Relaxed point defects in Sm2Mo2C3 (C2/m)

Each is one defect in a periodic cell, named by the atoms that it adds and removes. Nearby atoms may have rearranged, and its site needn't be the most stable one. Unless it was free, the lattice is the bulk crystal's, which may come from another functional.

One C vacancy (C26Mo18Sm18), relaxed in r2SCAN:
62
Lattice="0 -10.1874 0 -8.3698 5.0937 5.3925 -26.4215 0 5.5713" pbc="T T T"
C 0 -6.825 0
C 0 -3.362 0
Sm -1.748 -8.492 1.008
Sm -1.724 -5.094 0.98
Sm -1.748 -1.695 1.008
C -3.644 -6.797 1.484
C -3.644 -3.39 1.484
C -3.659 0 1.489
Mo -4.86 -8.489 1.766
Mo -4.85 -5.094 1.754
Mo -4.86 -1.699 1.766
Mo -9.573 -5.094 3.559
Mo -9.512 -1.711 3.692
Mo -15.545 0 3.745
Mo -9.512 1.711 3.692
Mo -15.537 -6.834 3.766
Mo -15.537 -3.354 3.766
C -16.747 -8.499 4.036
C -10.697 -6.797 3.963
C -16.721 -5.094 4.018
C -10.697 -3.39 3.963
C -16.747 -1.688 4.036
C -10.717 0 3.961
Sm -18.687 -6.791 4.514
Sm -12.653 -5.094 4.477
Sm -18.687 -3.397 4.514
Sm -12.645 -1.697 4.456
Sm -18.695 0 4.536
Sm -12.645 1.697 4.456
C -20.412 -8.478 5.51
C -20.413 -5.094 5.513
C -14.379 -3.384 5.454
C -20.412 -1.71 5.51
C -14.378 0 5.451
C -14.379 3.384 5.454
Sm -16.097 -5.094 6.428
Sm -16.104 -1.697 6.449
Sm -16.104 1.697 6.449
Sm -22.146 -6.791 6.507
Sm -22.146 -3.397 6.507
Sm -22.139 0 6.486
C -18.044 -3.405 6.928
C -18.071 0 6.946
C -18.044 3.405 6.928
C -24.074 -5.094 7.003
C -24.095 -1.704 7.001
C -24.095 1.704 7.001
Mo -19.246 -5.094 7.219
Mo -19.255 -1.74 7.198
Mo -19.255 1.74 7.198
Mo -25.279 -6.804 7.272
Mo -25.279 -3.383 7.272
Mo -25.218 0 7.405
Mo -29.931 -3.395 9.198
Mo -29.942 0 9.21
Mo -29.931 3.395 9.198
C -31.132 -5.094 9.475
C -31.147 -1.703 9.48
C -31.147 1.703 9.48
Sm -33.043 -3.398 9.956
Sm -33.067 0 9.984
Sm -33.043 3.398 9.956
